Relaxed structures from a DFT study of these cases:
- the reaction N-H* + HfCp(NMe2)3 → N-Hf(C5H5)(NMe2)2* + HNMe2 (HfCp(NMe2)3 = (cyclopentadienyl)tris(dimethylamido)hafnium) at a full inhibitor layer of acetic acid (bound by AcOH + NH2* → C2H3O2* + NH3; 4.3 per nm²), less one molecule per cell, on amorphous Si3N4 with 4.3 NH2 and 4.3 NH per nm²
- (cyclopentadienyl)tris(dimethylamido)hafnium adsorbed on a full inhibitor layer of acetic acid (bound by AcOH + NH2* → C2H3O2* + NH3; 4.3 per nm²), less one molecule per cell, on amorphous Si3N4 with 4.3 NH2 and 4.3 NH per nm²
- the reaction [C2H3O2]* + HfCp(NMe2)3 → NMe2* + [C2H3O2]Hf(C5H5)(NMe2)2 (HfCp(NMe2)3 = (cyclopentadienyl)tris(dimethylamido)hafnium) at a full inhibitor layer of acetic acid (bound by AcOH + NH2* → C2H3O2* + NH3; 4.3 per nm²) on amorphous Si3N4 with 4.3 NH2 and 4.3 NH per nm²
- the reaction [C2H3O2]* + HfCp(NMe2)3 → NMe2* + [C2H3O2]Hf(C5H5)(NMe2)2 (HfCp(NMe2)3 = (cyclopentadienyl)tris(dimethylamido)hafnium) at a full inhibitor layer of acetic acid (bound by AcOH + NH2* → C2H3O2* + NH3; 4.3 per nm²), less one molecule per cell, on amorphous Si3N4 with 4.3 NH2 and 4.3 NH per nm²
- the reaction N-H* + HfCp(NMe2)3 → N-Hf(C5H5)(NMe2)2* + HNMe2 (HfCp(NMe2)3 = (cyclopentadienyl)tris(dimethylamido)hafnium) at a full inhibitor layer of acetic acid (bound by AcOH + NH2* → C2H3O2* + NH3; 4.3 per nm²) on amorphous Si3N4 with 4.3 NH2 and 4.3 NH per nm²
- (cyclopentadienyl)tris(dimethylamido)hafnium adsorbed on a full inhibitor layer of acetic acid (bound by AcOH + NH2* → C2H3O2* + NH3; 4.3 per nm²) on amorphous Si3N4 with 4.3 NH2 and 4.3 NH per nm²

They can include metastable forms and reference structures, such as a clean host or a free molecule. Learned potentials proposed many of the starting structures, and made any amorphous part.

A slab (C10H33N41O10Si31), relaxed in r2SCAN+rVV10 with the first 39 atoms held:
125
Lattice="10.7284 0 0 0.5929 10.8538 0 0 0 25" pbc="T T F"
H 2.188 4.547 6
H 5.754 2.33 6.18
H 10.494 4.261 6.169
H 3.997 7.335 6.398
H 6.981 8.052 6.418
H 3.483 2.948 6.589
H 6.258 10.457 6.727
H 5.228 4.859 6.786
Si 1.007 4.577 6.898
H 1.956 8.568 7.009
H 10.335 1.802 7.179
N 3.734 6.919 7.282
Si 5.192 1.868 7.478
N 3.711 2.662 7.536
N 8.811 6.255 7.483
H 2.967 10.382 7.474
N 5.474 0.144 7.553
H 8.732 0.884 7.606
H 11.187 8.916 7.608
N 0.959 6.191 7.706
Si 7.428 7.49 7.714
N 8.138 0.096 7.828
Si 4.791 5.75 7.882
Si 2.231 7.385 7.867
N 10.335 8.554 8.019
N 1.193 3.546 8.275
Si 10.277 6.88 8.401
N 3.258 10.443 8.433
Si 10.619 2.415 8.501
N 6.178 6.616 8.522
Si 6.697 0.455 8.707
N 6.376 2.136 8.839
Si 2.889 3.427 8.774
Si 9.291 9.658 8.783
Si 8.696 4.95 8.914
N 7.897 8.588 8.904
N 9.094 3.269 8.985
N 3.942 4.813 9.137
N 2.371 7.853 9.543
Si 2.26 0.793 9.617
N 0.537 1.142 9.573
Si 3.484 9.26 9.636
Si 7.493 3.038 9.836
N 9.796 5.962 9.789
N 7.269 4.743 9.878
N 3.082 2.263 9.989
N 4.978 8.63 10.018
Si 6.634 8.919 10.034
Si 6.419 6.199 10.212
N 7.105 10.529 10.344
N 9.643 10.505 10.316
Si 3.932 5.092 10.829
N 3.416 10.559 10.81
Si 10.515 0.26 10.902
Si 1.967 7.068 11.103
N 7.048 7.586 11.082
N 5.01 6.29 11.236
N 2.299 5.336 11.272
Si 10.031 5.747 11.45
N 7.775 2.502 11.473
Si 8.422 10.296 11.517
Si 3.668 2.455 11.602
N 4.658 3.799 11.635
Si 4.705 7.941 11.641
N 0.96 9.686 11.628
N 0.384 7.048 11.749
N 10.51 4.104 11.818
N 3.035 7.995 12.141
N 4.749 1.264 12.162
N 10.465 1.36 12.282
Si 9.418 2.762 12.274
Si 1.44 4.23 12.321
Si 4.381 10.712 12.258
Si 10.65 8.56 12.439
N 8.973 8.833 12.371
Si 6.444 1.72 12.499
N 2.217 2.698 12.545
N 8.706 5.99 12.509
Si 7.94 7.486 12.503
H 4.901 4.104 12.574
N 5.254 9.283 12.603
Si 2.145 9.362 12.848
N 7.304 0.309 12.863
Si 1.281 1.391 13.191
N 2.938 10.843 13.311
H 8.748 5.473 13.38
H 5.776 9.235 13.463
H 7.732 0.199 13.776
O 6.284 2.733 13.827
O 9.079 3.176 13.851
O 1.314 4.936 13.86
O 6.947 7.555 13.854
N 0.878 8.786 13.882
O 3.516 5.228 14.178
C 2.371 5.335 14.57
H 0.973 8.09 14.607
O 0.814 1.741 14.73
C 5.719 2.255 14.974
O 5.366 1.109 15.096
C 9.008 2.571 15.059
C 7.079 6.963 15.058
O 8.608 1.447 15.222
O 8.067 6.348 15.383
H 5.042 6.577 15.42
H 4.772 3.984 15.703
C 1.592 1.781 15.85
H 10.458 3.847 15.927
C 2.004 5.923 15.899
C 5.854 7.142 15.892
H 5.56 8.193 15.906
C 5.586 3.322 16.008
H 0.944 6.16 15.963
O 2.269 2.74 16.11
H 6.494 3.923 16.059
H 2.614 6.806 16.091
H 2.459 10.574 16.123
C 9.453 3.489 16.152
H 8.812 4.371 16.181
C 1.438 0.555 16.684
H 2.242 5.177 16.66
H 0.377 0.334 16.813
H 6.027 6.78 16.901
H 5.35 2.876 16.97
H 9.432 2.968 17.106
H 1.944 0.67 17.638

A slab (C21H56HfN44O10Si31), relaxed in r2SCAN+rVV10 with the first 39 atoms held:
163
Lattice="10.7284 0 0 0.5929 10.8538 0 0 0 30" pbc="T T F"
H 2.188 4.547 6
H 5.754 2.33 6.18
H 10.494 4.261 6.169
H 3.997 7.335 6.398
H 6.981 8.052 6.417
H 3.483 2.948 6.589
H 6.258 10.457 6.727
H 5.228 4.859 6.786
Si 1.007 4.577 6.898
H 1.956 8.568 7.009
H 10.335 1.802 7.178
N 3.734 6.919 7.282
Si 5.192 1.868 7.478
N 3.711 2.662 7.536
N 8.811 6.255 7.483
H 2.967 10.382 7.474
N 5.474 0.144 7.553
H 8.732 0.884 7.606
H 11.187 8.916 7.608
N 0.959 6.191 7.706
Si 7.428 7.49 7.714
N 8.138 0.096 7.828
Si 4.791 5.75 7.882
Si 2.231 7.385 7.867
N 10.335 8.554 8.019
N 1.193 3.546 8.275
Si 10.277 6.88 8.401
N 3.258 10.443 8.433
Si 10.619 2.415 8.501
N 6.178 6.616 8.522
Si 6.697 0.455 8.707
N 6.376 2.136 8.839
Si 2.889 3.427 8.774
Si 9.291 9.658 8.783
Si 8.696 4.95 8.914
N 7.897 8.588 8.904
N 9.094 3.269 8.985
N 3.942 4.813 9.137
N 2.371 7.853 9.543
Si 2.26 0.791 9.616
N 0.539 1.146 9.574
Si 3.483 9.259 9.639
Si 7.488 3.044 9.831
N 9.796 5.965 9.785
N 7.27 4.75 9.879
N 3.082 2.26 9.984
N 4.982 8.633 9.998
Si 6.633 8.924 10.031
Si 6.42 6.211 10.223
N 7.109 10.532 10.345
N 9.649 10.514 10.306
Si 3.932 5.083 10.827
N 3.408 10.559 10.814
Si 10.519 0.261 10.898
Si 1.984 7.071 11.107
N 6.991 7.622 11.143
N 5.004 6.283 11.23
N 2.303 5.335 11.281
Si 10.022 5.759 11.444
N 7.766 2.506 11.468
Si 8.435 10.292 11.505
Si 3.657 2.449 11.598
N 4.658 3.787 11.635
Si 4.755 7.947 11.638
N 0.963 9.691 11.631
N 0.394 7.044 11.749
N 10.502 4.112 11.818
N 3.059 8.009 12.129
N 4.737 1.255 12.158
Si 9.412 2.768 12.25
N 10.449 1.364 12.279
Si 1.434 4.234 12.324
N 8.991 8.839 12.349
Si 4.358 10.708 12.276
Si 10.659 8.556 12.431
Si 6.428 1.716 12.478
N 2.203 2.696 12.537
N 8.677 5.996 12.472
H 4.865 4.094 12.583
Si 7.926 7.517 12.589
N 5.203 9.277 12.672
Si 2.151 9.357 12.846
N 7.284 0.298 12.851
Si 1.264 1.397 13.19
H 6.081 9.407 13.152
H 8.695 5.42 13.305
N 2.914 10.852 13.317
H 7.766 0.251 13.742
O 6.272 2.718 13.827
O 9.047 3.193 13.827
H 6.128 5.785 13.793
O 1.304 4.93 13.869
N 0.887 8.767 13.882
N 7.164 7.597 14.107
O 3.521 5.047 14.174
C 6.167 6.616 14.499
C 2.395 5.244 14.582
H 5.162 7.054 14.552
H 1.019 8.03 14.56
O 0.789 1.769 14.726
C 5.679 2.208 14.941
H 8.175 9.278 14.86
O 5.338 1.052 15.019
C 8.941 2.631 15.039
C 7.335 8.632 15.11
O 8.605 1.488 15.238
H 6.437 9.253 15.229
H 6.4 6.213 15.494
H 4.871 4.03 15.655
C 1.536 1.702 15.866
C 2.091 5.844 15.917
C 5.512 3.224 16.02
H 10.336 3.882 16.018
H 8.71 4.541 15.97
H 1.073 6.229 15.969
H 2.098 10.448 16.011
C 9.279 3.62 16.114
H 7.542 8.168 16.081
O 2.261 2.603 16.196
H 2.818 6.617 16.163
H 6.48 3.659 16.273
H 10.075 8.113 16.306
C 1.27 0.456 16.64
H 2.196 5.053 16.663
H 0.199 0.399 16.851
H 5.06 2.754 16.889
H 5.357 10.714 16.921
H 9.511 9.606 17.046
H 9.082 3.201 17.098
H 7.079 0.849 17.312
C 9.988 8.649 17.263
H 1.852 0.436 17.557
H 9.993 6.013 17.62
H 11.01 8.839 17.625
H 4.881 9.309 17.904
C 5.431 10.253 17.911
N 9.221 7.882 18.222
C 6.987 0.413 18.315
N 6.821 10.035 18.283
C 9.881 6.627 18.525
O 6.238 6.919 18.5
O 4.006 6.985 18.505
H 4.346 0.075 18.631
H 8.004 0.239 18.685
H 5.946 4.417 18.703
C 5.042 6.375 18.67
H 4.159 4.427 18.839
H 10.889 6.778 18.941
H 6.515 1.162 18.974
C 5.081 4.935 19.113
H 9.303 6.037 19.243
Hf 7.476 8.35 19.151
H 5.171 4.921 20.203
C 8.208 9.376 21.317
H 8.855 10.239 21.261
H 6.171 10.275 21.311
C 7.483 7.211 21.438
H 5.311 7.739 21.424
H 9.658 7.683 21.364
C 8.633 8.024 21.381
C 6.343 8.059 21.413
C 6.794 9.395 21.358
H 7.469 6.131 21.473

A slab (C10H36N42O8Si31), relaxed in r2SCAN+rVV10 with the first 39 atoms held:
127
Lattice="10.7284 0 0 0.5929 10.8538 0 0 0 30" pbc="T T F"
H 2.188 4.547 6
H 5.754 2.33 6.18
H 10.494 4.261 6.169
H 3.997 7.335 6.398
H 6.981 8.052 6.417
H 3.483 2.948 6.589
H 6.258 10.457 6.727
H 5.228 4.859 6.786
Si 1.007 4.577 6.898
H 1.956 8.568 7.009
H 10.335 1.802 7.178
N 3.734 6.919 7.282
Si 5.192 1.868 7.478
N 3.711 2.662 7.536
N 8.811 6.255 7.483
H 2.967 10.382 7.474
N 5.474 0.144 7.553
H 8.732 0.884 7.606
H 11.187 8.916 7.608
N 0.959 6.191 7.706
Si 7.428 7.49 7.714
N 8.138 0.096 7.828
Si 4.791 5.75 7.882
Si 2.231 7.385 7.867
N 10.335 8.554 8.019
N 1.193 3.546 8.275
Si 10.277 6.88 8.401
N 3.258 10.443 8.433
Si 10.619 2.415 8.501
N 6.178 6.616 8.522
Si 6.697 0.455 8.707
N 6.376 2.136 8.839
Si 2.889 3.427 8.774
Si 9.291 9.658 8.783
Si 8.696 4.95 8.914
N 7.897 8.588 8.904
N 9.094 3.269 8.985
N 3.942 4.813 9.137
N 2.371 7.853 9.543
Si 2.264 0.792 9.616
N 0.542 1.149 9.572
Si 3.483 9.259 9.64
Si 7.487 3.043 9.836
N 9.795 5.966 9.785
N 7.271 4.752 9.882
N 3.084 2.261 9.985
N 4.982 8.633 9.997
Si 6.633 8.925 10.031
Si 6.419 6.211 10.225
N 7.109 10.534 10.343
N 9.649 10.525 10.301
Si 3.932 5.08 10.828
N 3.414 10.561 10.813
Si 10.521 0.266 10.893
Si 1.988 7.069 11.105
N 5.001 6.282 11.229
N 6.98 7.627 11.153
N 2.304 5.333 11.278
Si 10.023 5.76 11.445
N 7.764 2.506 11.476
Si 8.435 10.299 11.498
Si 3.66 2.448 11.6
N 4.661 3.785 11.634
Si 4.759 7.949 11.637
N 0.969 9.694 11.617
N 0.399 7.043 11.745
N 10.502 4.114 11.818
N 3.06 8.01 12.126
N 4.738 1.254 12.161
N 10.449 1.365 12.275
Si 9.411 2.769 12.253
Si 1.434 4.233 12.321
N 9.001 8.84 12.32
Si 4.36 10.707 12.279
Si 10.664 8.56 12.413
Si 6.428 1.713 12.492
N 2.204 2.697 12.538
N 8.68 6.005 12.473
H 4.878 4.09 12.58
Si 7.934 7.529 12.587
N 5.201 9.277 12.677
Si 2.151 9.359 12.84
N 7.278 0.287 12.853
Si 1.264 1.398 13.188
H 6.082 9.404 13.154
N 2.318 -0.001 13.314
H 8.678 5.416 13.297
H 7.775 0.255 13.738
O 6.269 2.7 13.845
O 9.052 3.198 13.83
H 5.975 5.977 13.763
O 1.305 4.93 13.867
N 0.88 8.772 13.87
N 7.199 7.656 14.115
O 3.522 5.09 14.163
C 6.15 6.742 14.521
C 2.393 5.261 14.572
H 1.001 8.038 14.552
O 0.782 1.774 14.719
H 5.198 7.263 14.684
H 8.41 9.205 14.859
C 5.662 2.198 14.965
C 8.942 2.608 15.032
O 5.316 1.047 15.052
C 7.52 8.642 15.134
O 8.615 1.46 15.202
H 6.697 9.35 15.3
H 6.414 6.231 15.457
H 4.908 4.063 15.625
C 1.523 1.727 15.864
C 2.084 5.849 15.914
C 5.492 3.233 16.025
H 10.318 3.852 16.047
H 8.685 4.491 16.007
H 1.063 6.222 15.974
H 2.138 10.478 16.006
C 9.265 3.575 16.131
H 2.803 6.635 16.142
H 7.723 8.137 16.087
O 2.22 2.648 16.195
H 6.469 3.623 16.315
C 1.285 0.475 16.638
H 2.205 5.052 16.65
H 0.216 0.39 16.846
H 4.987 2.797 16.88
H 9.068 3.127 17.101
H 1.866 0.472 17.555

A molecule (C11H20HfN2O2), relaxed in r2SCAN+rVV10:
36
C11H20HfN2O2
C -2.172 -1.493 -3.204
C -1.443 -1.042 -1.981
O -0.672 -1.815 -1.345
O -1.6 0.148 -1.549
H -2 -0.783 -4.012
H -3.243 -1.488 -2.998
H -1.858 -2.49 -3.498
Hf -0.21 -0.139 0.157
C -1.086 -1.978 1.612
C -0.034 -1.358 2.318
C -0.441 -0.037 2.63
C -1.757 0.145 2.136
C -2.151 -1.049 1.498
H -1.068 -2.971 1.19
H 0.923 -1.798 2.552
H 0.151 0.695 3.156
H -2.342 1.05 2.2
H -3.09 -1.219 0.992
C 2.882 0.348 -0.014
N 1.759 -0.545 -0.216
C 2.239 -1.9 -0.42
H 2.54 1.364 0.173
H 3.498 0.033 0.843
H 3.544 0.358 -0.893
H 2.849 -2.241 0.432
H 1.413 -2.598 -0.553
H 2.873 -1.966 -1.315
C -0.27 2.969 1.136
N -0.015 1.884 0.219
C 0.366 2.415 -1.082
H -1.075 3.624 0.772
H -0.556 2.599 2.119
H 0.622 3.601 1.261
H 0.611 1.611 -1.784
H 1.256 3.056 -1.004
H -0.441 3.01 -1.529

A slab (C19H55HfN45O8Si31), relaxed in r2SCAN+rVV10 with the first 39 atoms held:
159
Lattice="10.7284 0 0 0.5929 10.8538 0 0 0 30" pbc="T T F"
H 2.188 4.547 6
H 5.754 2.33 6.18
H 10.494 4.261 6.169
H 3.997 7.335 6.398
H 6.981 8.052 6.417
H 3.483 2.948 6.589
H 6.258 10.457 6.727
H 5.228 4.859 6.786
Si 1.007 4.577 6.898
H 1.956 8.568 7.009
H 10.335 1.802 7.178
N 3.734 6.919 7.282
Si 5.192 1.868 7.478
N 3.711 2.662 7.536
N 8.811 6.255 7.483
H 2.967 10.382 7.474
N 5.474 0.144 7.553
H 8.732 0.884 7.606
H 11.187 8.916 7.608
N 0.959 6.191 7.706
Si 7.428 7.49 7.714
N 8.138 0.096 7.828
Si 4.791 5.75 7.882
Si 2.231 7.385 7.867
N 10.335 8.554 8.019
N 1.193 3.546 8.275
Si 10.277 6.88 8.401
N 3.258 10.443 8.433
Si 10.619 2.415 8.501
N 6.178 6.616 8.522
Si 6.697 0.455 8.707
N 6.376 2.136 8.839
Si 2.889 3.427 8.774
Si 9.291 9.658 8.783
Si 8.696 4.95 8.914
N 7.897 8.588 8.904
N 9.094 3.269 8.985
N 3.942 4.813 9.137
N 2.371 7.853 9.543
Si 2.257 0.795 9.616
N 0.537 1.14 9.564
Si 3.477 9.262 9.636
Si 7.488 3.034 9.842
N 9.802 5.959 9.787
N 7.272 4.743 9.887
N 3.078 2.265 9.995
N 4.974 8.639 10.017
Si 6.631 8.92 10.029
Si 6.42 6.2 10.211
N 7.107 10.529 10.339
N 9.647 10.509 10.312
Si 3.94 5.088 10.831
N 3.404 10.559 10.814
Si 10.517 0.269 10.901
Si 1.971 7.07 11.104
N 7.037 7.59 11.079
N 5.011 6.293 11.238
N 2.311 5.342 11.275
N 7.745 2.474 11.473
Si 10.044 5.744 11.452
Si 8.431 10.297 11.503
Si 3.671 2.456 11.607
N 4.671 3.794 11.638
Si 4.703 7.946 11.634
N 0.954 9.688 11.629
N 0.389 7.053 11.741
N 10.54 4.104 11.807
N 3.033 8.002 12.146
N 4.737 1.253 12.17
N 10.468 1.37 12.267
Si 9.401 2.787 12.321
Si 1.451 4.239 12.319
Si 4.36 10.709 12.265
Si 10.642 8.557 12.431
N 8.963 8.83 12.363
Si 6.438 1.689 12.487
N 8.74 6.01 12.519
Si 7.938 7.475 12.495
N 2.227 2.701 12.563
H 4.913 4.111 12.576
N 5.247 9.286 12.61
N 7.368 0.331 12.866
Si 2.131 9.364 12.856
Si 1.262 1.399 13.18
H 8.561 5.29 13.22
N 2.918 10.849 13.324
H 5.752 9.233 13.482
H 7.951 10.727 13.766
O 6.257 2.619 13.886
N 8.956 3.297 13.876
O 1.37 4.921 13.879
O 7.021 7.64 13.891
N 0.857 8.792 13.883
O 3.591 5.163 14.122
H 8.022 3.179 14.229
O 6.678 5.512 14.544
H 9.649 3.313 14.611
C 2.468 5.263 14.573
H 0.942 8.118 14.631
O 0.69 1.823 14.685
C 6.463 6.686 14.681
C 5.858 2.021 15.039
H 3.214 2.733 15.05
O 5.483 0.872 15.078
H 10.11 10.775 15.073
H 4.598 7.507 15.205
H 9.4 7.407 15.277
H 8.103 9.039 15.465
C 5.551 7.295 15.699
H 3.03 1.158 15.778
C 1.265 2.36 15.777
H 10.004 5.848 15.843
C 2.743 2.205 15.884
C 9.44 10.757 15.921
H 5.401 3.858 15.996
C 2.162 5.718 15.96
H 1.384 6.483 15.98
H 5.948 8.238 16.073
C 8.395 9.828 16.139
C 5.957 2.944 16.208
C 9.476 6.762 16.152
H 6.999 3.242 16.34
H 3.063 6.081 16.445
H 8.459 6.445 16.436
H 1.756 4.872 16.519
H 5.376 6.592 16.509
H 3.036 9.949 16.5
O 0.572 2.93 16.587
H 2.238 8.375 16.639
H 3.096 2.608 16.828
C 8.889 0.778 17.034
H 5.603 2.442 17.104
H 9.587 1.592 17.166
N 10.158 7.432 17.241
C 2.57 9.243 17.207
C 7.788 10.128 17.379
H 6.959 9.598 17.825
C 7.869 0.386 17.934
H 10.933 5.578 17.918
H 3.364 8.912 17.899
Hf 10.191 9.393 17.894
N 1.46 9.827 17.919
H 1.742 0.903 18.115
C 10.419 6.467 18.306
C 1.289 0.107 18.72
H 9.488 6.118 18.78
H 7.66 0.847 18.887
H 11.046 6.896 19.09
H 0.442 0.546 19.255
H 2.625 10.66 19.477
N 9.815 9.262 19.91
H 7.744 9.643 20.019
H 1.112 8.81 20.295
C 8.589 9.41 20.665
C 10.891 8.907 20.823
H 8.344 8.486 21.21
H 10.686 7.953 21.334
H 8.672 10.209 21.419
H 11.015 9.67 21.607

A slab (C19H55HfN45O8Si31), relaxed in r2SCAN+rVV10 with the first 39 atoms held:
159
Lattice="10.7284 0 0 0.5929 10.8538 0 0 0 30" pbc="T T F"
H 2.188 4.547 6
H 5.754 2.33 6.18
H 10.494 4.261 6.169
H 3.997 7.335 6.398
H 6.981 8.052 6.418
H 3.483 2.948 6.589
H 6.258 10.457 6.727
H 5.228 4.859 6.786
Si 1.007 4.577 6.898
H 1.956 8.568 7.009
H 10.335 1.802 7.178
N 3.734 6.919 7.282
Si 5.192 1.868 7.478
N 3.711 2.662 7.536
N 8.811 6.255 7.483
H 2.967 10.382 7.474
N 5.474 0.144 7.553
H 8.732 0.884 7.606
H 11.187 8.916 7.608
N 0.959 6.191 7.706
Si 7.428 7.49 7.714
N 8.138 0.096 7.828
Si 4.791 5.75 7.882
Si 2.231 7.385 7.867
N 10.335 8.554 8.019
N 1.193 3.546 8.275
Si 10.277 6.88 8.401
N 3.258 10.443 8.433
Si 10.619 2.415 8.501
N 6.178 6.616 8.522
Si 6.697 0.455 8.707
N 6.376 2.136 8.839
Si 2.889 3.427 8.774
Si 9.291 9.658 8.783
Si 8.696 4.95 8.914
N 7.897 8.588 8.904
N 9.094 3.269 8.985
N 3.942 4.813 9.137
N 2.371 7.853 9.543
Si 2.258 0.792 9.617
N 0.538 1.141 9.565
Si 3.483 9.259 9.634
Si 7.489 3.037 9.842
N 9.796 5.964 9.788
N 7.272 4.746 9.885
N 3.077 2.264 9.992
N 4.979 8.63 10.009
Si 6.633 8.923 10.029
Si 6.42 6.201 10.214
N 7.107 10.531 10.344
N 9.645 10.515 10.312
Si 3.935 5.089 10.83
N 3.412 10.555 10.81
Si 10.517 0.273 10.901
Si 1.973 7.069 11.102
N 7.03 7.598 11.095
N 5.015 6.286 11.243
N 2.308 5.34 11.281
Si 10.044 5.74 11.447
N 7.741 2.49 11.479
Si 8.431 10.299 11.508
Si 3.663 2.453 11.606
N 4.658 3.795 11.64
Si 4.717 7.943 11.633
N 0.96 9.688 11.613
N 0.389 7.051 11.741
N 10.521 4.097 11.797
N 3.043 8.002 12.133
N 4.742 1.255 12.156
N 10.473 1.368 12.274
Si 9.394 2.771 12.33
Si 1.435 4.227 12.313
Si 4.368 10.711 12.262
Si 10.653 8.562 12.427
N 8.973 8.835 12.362
Si 6.437 1.703 12.491
N 8.73 6.007 12.511
Si 7.947 7.486 12.505
N 2.223 2.701 12.562
H 4.894 4.103 12.581
N 5.232 9.28 12.623
Si 2.146 9.368 12.831
N 7.322 0.311 12.866
Si 1.268 1.396 13.195
H 8.641 5.39 13.312
N 2.924 10.851 13.31
H 5.872 9.269 13.4
H 7.579 0.011 13.795
O 6.197 2.684 13.854
N 8.938 3.084 13.93
O 1.288 4.929 13.853
O 7.017 7.605 13.898
N 0.885 8.794 13.866
H 8.055 3.491 14.187
O 3.481 5.126 14.287
C 2.321 5.253 14.63
H 0.983 8.115 14.605
O 0.754 1.866 14.692
H 9.64 3.165 14.651
C 6.673 6.695 14.842
O 5.367 0.966 15.043
C 5.656 2.142 14.967
O 7.237 5.635 14.967
H 4.824 7.734 15.128
H 7.347 9.681 15.53
H 9.266 7.798 15.615
H 4.823 3.941 15.705
C 5.564 7.187 15.714
H 2.941 0.722 15.935
H 0.963 6.324 15.893
C 1.105 1.812 15.993
C 1.882 5.744 15.976
H 2.099 10.578 16.044
C 5.472 3.137 16.061
C 9.284 8.751 16.126
C 8.272 9.736 16.084
H 5.104 6.345 16.222
H 6.431 3.601 16.295
C 1.955 0.652 16.402
H 2.672 6.318 16.455
H 5.984 7.866 16.463
H 1.637 4.87 16.587
O 0.705 2.669 16.743
H 5.05 2.651 16.937
C 8.675 10.816 16.911
H 9.134 5.388 17.026
C 10.304 9.214 16.989
H 7.514 0.863 17.095
H 5.826 10.497 17.06
H 0.486 8.691 17.246
H 2.053 0.644 17.485
C 9.93 10.496 17.468
H 6.79 5.343 17.775
H 10.253 6.511 17.827
H 4.522 9.561 17.81
C 9.343 5.922 17.966
C 5.427 10.158 18.014
H 9.909 0.259 18.146
N 8.234 6.764 18.37
Hf 8.33 8.8 18.468
H 4.499 0.192 18.575
C 7.066 5.954 18.648
H 9.566 5.162 18.728
N 6.396 9.398 18.769
H 6.208 6.576 18.906
H 7.25 5.261 19.483
H 4.936 8.381 19.923
C 5.829 9.012 20.054
H 8.177 0.269 20.237
N 9.175 9.058 20.308
H 5.521 9.894 20.636
H 9.7 7.077 20.734
H 6.55 8.453 20.654
C 9.282 10.389 20.868
H 10.33 10.714 20.974
C 9.797 8.075 21.165
H 10.868 8.282 21.318
H 8.823 10.443 21.866
H 9.333 8.06 22.164

A slab (C19H55HfN45O8Si31), relaxed in r2SCAN+rVV10 with the first 39 atoms held:
159
Lattice="10.7284 0 0 0.5929 10.8538 0 0 0 30" pbc="T T F"
H 2.188 4.547 6
H 5.754 2.33 6.18
H 10.494 4.261 6.169
H 3.997 7.335 6.398
H 6.981 8.052 6.418
H 3.483 2.948 6.589
H 6.258 10.457 6.727
H 5.228 4.859 6.786
Si 1.007 4.577 6.898
H 1.956 8.568 7.009
H 10.335 1.802 7.178
N 3.734 6.919 7.282
Si 5.192 1.868 7.478
N 3.711 2.662 7.536
N 8.811 6.255 7.483
H 2.967 10.382 7.474
N 5.474 0.144 7.553
H 8.732 0.884 7.606
H 11.187 8.916 7.608
N 0.959 6.191 7.706
Si 7.428 7.49 7.714
N 8.138 0.096 7.828
Si 4.791 5.75 7.882
Si 2.231 7.385 7.867
N 10.335 8.554 8.019
N 1.193 3.546 8.275
Si 10.277 6.88 8.401
N 3.258 10.443 8.433
Si 10.619 2.415 8.501
N 6.178 6.616 8.522
Si 6.697 0.455 8.707
N 6.376 2.136 8.839
Si 2.889 3.427 8.774
Si 9.291 9.658 8.783
Si 8.696 4.95 8.914
N 7.897 8.588 8.904
N 9.094 3.269 8.985
N 3.942 4.813 9.137
N 2.371 7.853 9.543
Si 2.259 0.796 9.615
N 0.539 1.137 9.559
Si 3.482 9.261 9.636
Si 7.495 3.032 9.834
N 9.798 5.96 9.785
N 7.272 4.74 9.886
N 3.078 2.266 9.998
N 4.979 8.641 10.024
Si 6.639 8.92 10.037
Si 6.423 6.199 10.213
N 7.107 10.531 10.347
N 9.645 10.508 10.317
Si 3.935 5.092 10.828
N 3.411 10.563 10.811
Si 10.521 0.263 10.895
Si 1.965 7.071 11.104
N 7.043 7.589 11.083
N 5.012 6.29 11.237
N 2.307 5.342 11.284
Si 10.027 5.746 11.448
N 7.768 2.454 11.45
Si 8.429 10.321 11.52
Si 3.666 2.455 11.614
N 4.658 3.797 11.634
Si 4.706 7.942 11.637
N 0.956 9.683 11.623
N 11.106 7.052 11.736
N 10.523 4.107 11.804
N 3.035 7.994 12.144
N 4.739 1.262 12.196
N 10.482 1.36 12.26
Si 9.416 2.776 12.304
Si 1.438 4.233 12.314
Si 4.368 10.709 12.262
Si 10.635 8.56 12.426
N 8.954 8.844 12.379
Si 6.449 1.724 12.487
N 8.716 6.004 12.51
Si 7.929 7.483 12.51
N 2.222 2.704 12.568
H 4.932 4.103 12.564
N 5.264 9.287 12.605
Si 2.135 9.356 12.846
N 7.388 0.374 12.895
Si 1.267 1.391 13.191
H 8.607 5.333 13.271
N 2.925 10.839 13.319
H 5.622 9.172 13.543
O 6.285 2.792 13.778
H 7.922 10.733 13.776
N 9.02 3.279 13.891
O 1.29 4.916 13.87
O 6.931 7.551 13.857
N 0.867 8.765 13.869
O 3.475 5.235 14.268
H 9.819 3.603 14.424
H 8.499 2.643 14.477
C 2.316 5.328 14.623
H 0.976 8.04 14.562
O 0.721 1.788 14.707
C 5.942 2.327 15.003
H 3.21 2.767 15.013
C 7.016 6.92 15.052
H 10.535 10.742 15.143
O 5.661 1.168 15.199
O 7.958 6.242 15.376
H 4.933 6.739 15.375
H 9.11 8.562 15.722
H 3.101 1.194 15.765
C 1.298 2.337 15.8
H 5.231 4.168 15.765
C 2.783 2.232 15.865
H 0.917 6.364 15.894
C 5.798 7.177 15.882
C 9.756 10.683 15.886
C 5.975 3.412 16.029
H 6.948 3.91 16.007
C 1.879 5.853 15.954
H 5.628 8.253 15.968
C 8.99 9.533 16.182
H 3.091 10.031 16.267
H 2.642 6.5 16.381
H 1.747 8.891 16.353
O 0.604 2.885 16.621
H 1.721 4.997 16.617
C 8.734 0.873 16.749
H 9.167 1.864 16.785
H 3.152 2.654 16.796
H 5.916 6.735 16.869
H 5.772 3.002 17.014
C 2.463 9.449 16.962
C 8.089 9.864 17.227
H 3.124 8.715 17.458
C 7.7 0.363 17.568
H 7.381 9.2 17.7
H 9.916 6.121 17.822
H 8.626 7.321 17.783
N 1.772 10.273 17.926
H 2.798 0.76 18.206
Hf 10.478 10.029 18.193
H 7.177 0.902 18.344
C 9.471 6.967 18.368
N 10.44 8.019 18.601
C 2.11 0.122 18.78
H 1.309 6.637 18.774
H 9.401 2.059 19.214
H 9.086 6.562 19.318
C 0.844 7.467 19.329
H 3.333 10.272 19.352
H 1.575 0.751 19.491
H 1.609 8.226 19.51
N 9.702 0.122 19.986
C 9.43 1.532 20.169
H 0.534 7.059 20.305
H 8.471 1.701 20.687
H 10.212 2.01 20.779
H 10.587 9.238 21.133
C 10.405 10.306 21.266
H 9.485 10.416 21.861
H 11.229 10.721 21.866
